Relaxed crystal structures

Ti10BSb6 (P-31m), relaxed in r2SCAN:
{"group": "P-31m", "cell": {"a": 7.998, "c": 5.435}, "sites": [["Ti", "2c", "1/3", "2/3", 0], ["Ti", "2d", "1/3", "2/3", 0.5], ["Ti", "6k", 0.2336, 0, 0.2409], ["B", "1a", 0, 0, 0], ["Sb", "6k", 0.3935, 0, 0.746]]}

Ti5Sb6 (P-31c), relaxed in r2SCAN:
{"group": "P-31c", "cell": {"a": 6.851, "c": 12.591}, "sites": [["Ti", "2a", 0, 0, 0.25], ["Ti", "2c", "1/3", "2/3", 0.25], ["Ti", "2b", 0, 0, 0], ["Ti", "4f", "1/3", "2/3", 1.0065], ["Sb", "12i", 0.3465, 0.0151, 0.3705]]}

Ti6NiSb6 (P-62m), relaxed in r2SCAN:
{"group": "P-62m", "cell": {"a": 7.13, "c": 6.099}, "sites": [["Ni", "1a", 0, 0, 0], ["Ti", "6i", 0.6683, 0, 0.2538], ["Sb", "3f", 0.3482, 0, 0], ["Sb", "1b", 0, 0, 0.5], ["Sb", "2d", "1/3", "2/3", 0.5]]}

Ti6NiSb6 (P31m), no spin, relaxed in r2SCAN:
{"group": "P31m", "cell": {"a": 7.081, "c": 6.204}, "sites": [["Ni", "1a", 0, 0, 0.02], ["Ti", "3c", 0.6598, 0, 0.1904], ["Ti", "3c", 0.677, 0, 0.6823], ["Sb", "3c", 0.346, 0, -0.0667], ["Sb", "1a", 0, 0, 0.4305], ["Sb", "2b", "1/3", "2/3", 0.4412]]}

Ti4SnSb3 (P63/mmc), relaxed in r2SCAN:
{"group": "P6_3/mmc", "cell": {"a": 8.127, "c": 6.19}, "sites": [["Ti", "2a", 0, 0, 0], ["Ti", "6g", 0.5, 0, 0], ["Sn", "2d", "1/3", "2/3", 0.75], ["Sb", "6h", 0.1671, 0.3342, 0.25]]}

Ti24Sb24O (R3), no spin, relaxed in r2SCAN:
{"group": "R3", "cell": {"a": 13.964, "c": 18.829}, "sites": [["O", "3a", 0, 0, 0.9937], ["Ti", "9b", 0.141, 0.1398, 0.0026], ["Ti", "9b", 0.6672, 0.6675, 0], ["Ti", "9b", 0.4948, 0.8305, 0.0018], ["Ti", "9b", 0.8295, 0.4947, 0.0004], ["Ti", "9b", 0.1837, 0.1838, 0.17], ["Ti", "9b", 0.6707, 0.6771, 0.1648], ["Ti", "9b", 0.5103, 0.8412, 0.1668], ["Ti", "9b", 0.8371, 0.506, 0.1644], ["Sb", "3a", 0, 0, 0.1242], ["Sb", "3a", 0, 0, 0.4236], ["Sb", "3a", 0, 0, 0.7532], ["Sb", "9b", 0.1608, 0.8309, 0.0782], ["Sb", "9b", 0.8341, 0.1644, 0.0795], ["Sb", "9b", 0.4977, 0.0003, 0.0828], ["Sb", "9b", 0.8255, 0.8252, 0.908], ["Sb", "9b", 0.3269, 0.324, 0.9264], ["Sb", "9b", 0.5001, 0.1676, 0.9147], ["Sb", "9b", 0.1692, 0.5018, 0.9165]]}

Ti4Sb3Te (P63/mmc), relaxed in r2SCAN:
{"group": "P6_3/mmc", "cell": {"a": 8.063, "c": 6.319}, "sites": [["Ti", "2a", 0, 0, 0], ["Ti", "6g", 0.5, 0, 0], ["Te", "2d", "1/3", "2/3", 0.75], ["Sb", "6h", 0.1658, 0.3316, 0.25]]}

Ti5SiSb3 (P63/mcm), relaxed in PBEsol:
{"group": "P6_3/mcm", "cell": {"a": 8.113, "c": 5.431}, "sites": [["Ti", "4d", "1/3", "2/3", 0], ["Ti", "6g", 0.2616, 0, 0.25], ["Sb", "6g", 0.6065, 0, 0.25], ["Si", "2b", 0, 0, 0]]}

Ti5GeSb3 (P63/mcm), relaxed in PBEsol:
{"group": "P6_3/mcm", "cell": {"a": 8.14, "c": 5.472}, "sites": [["Ti", "4d", "1/3", "2/3", 0], ["Ti", "6g", 0.2663, 0, 0.25], ["Sb", "6g", 0.6071, 0, 0.25], ["Ge", "2b", 0, 0, 0]]}

Ti5BSb3 (P63/mcm), relaxed in PBEsol:
{"group": "P6_3/mcm", "cell": {"a": 7.966, "c": 5.35}, "sites": [["Ti", "4d", "1/3", "2/3", 0], ["Ti", "6g", 0.2309, 0, 0.25], ["Sb", "6g", 0.6033, 0, 0.25], ["B", "2b", 0, 0, 0]]}

Ti9VB2Sb6 (P312), relaxed in PBEsol:
{"group": "P312", "cell": {"a": 7.939, "c": 5.32}, "sites": [["V", "1c", "1/3", "2/3", 0], ["Ti", "1d", "1/3", "2/3", 0.5], ["Ti", "1e", "2/3", "1/3", 0], ["Ti", "1f", "2/3", "1/3", 0.5], ["Ti", "6l", 0.2323, 0.0013, 0.2517], ["Sb", "6l", 0.6017, 0.9976, 0.2473], ["B", "1a", 0, 0, 0], ["B", "1b", 0, 0, 0.5]]}

Ti5SiSb3 (P63/mcm), relaxed in r2SCAN:
{"group": "P6_3/mcm", "cell": {"a": 8.185, "c": 5.476}, "sites": [["Ti", "4d", "1/3", "2/3", 0], ["Ti", "6g", 0.2606, 0, 0.25], ["Sb", "6g", 0.6057, 0, 0.25], ["Si", "2b", 0, 0, 0]]}

Ti30Si6Sb18O (P-62m), no spin, relaxed in r2SCAN:
{"group": "P-62m", "cell": {"a": 8.209, "c": 16.535}, "sites": [["O", "1a", 0, 0, 0], ["Ti", "3f", 0.2695, 0, 0], ["Ti", "6i", 0.7365, 0, 0.1721], ["Ti", "6i", 0.2629, 0, 0.3352], ["Ti", "3g", 0.74, 0, 0.5], ["Ti", "4h", "1/3", "2/3", 0.0823], ["Ti", "4h", "1/3", "2/3", 0.2512], ["Ti", "4h", "1/3", "2/3", 0.4175], ["Sb", "3f", 0.6168, 0, 0], ["Sb", "6i", 0.3958, 0, 0.1662], ["Sb", "6i", 0.6053, 0, 0.3347], ["Sb", "3g", 0.3946, 0, 0.5], ["Si", "2e", 0, 0, 0.1028], ["Si", "2e", 0, 0, 0.255], ["Si", "2e", 0, 0, 0.4167]]}

Ti5SiSb3 (Pnma), relaxed in r2SCAN:
{"group": "Pnma", "cell": {"a": 7.053, "b": 13.57, "c": 7.037}, "sites": [["Ti", "4c", 0.2497, 0.25, 0.0152], ["Ti", "8d", 1.1021, 0.1268, 0.3117], ["Ti", "8d", 0.5823, 0.8825, 0.3649], ["Si", "4c", 0.8919, 0.25, 0.1375], ["Sb", "4c", 0.1168, 0.25, 0.6349], ["Sb", "8d", 0.2281, 0.9555, 0.4885]]}

Ti5SiSb3 (Cmcm), relaxed in r2SCAN:
{"group": "Cmcm", "cell": {"a": 14.388, "b": 8.149, "c": 5.573}, "sites": [["Ti", "8e", 0.3455, 0, 0], ["Ti", "4c", 0, 0.2931, 0.25], ["Ti", "8g", 0.1335, 0.8401, 0.25], ["Si", "4c", 0, 0.6026, 0.25], ["Sb", "8g", 0.3042, 0.6915, 0.25], ["Sb", "4a", 0, 0, 0]]}
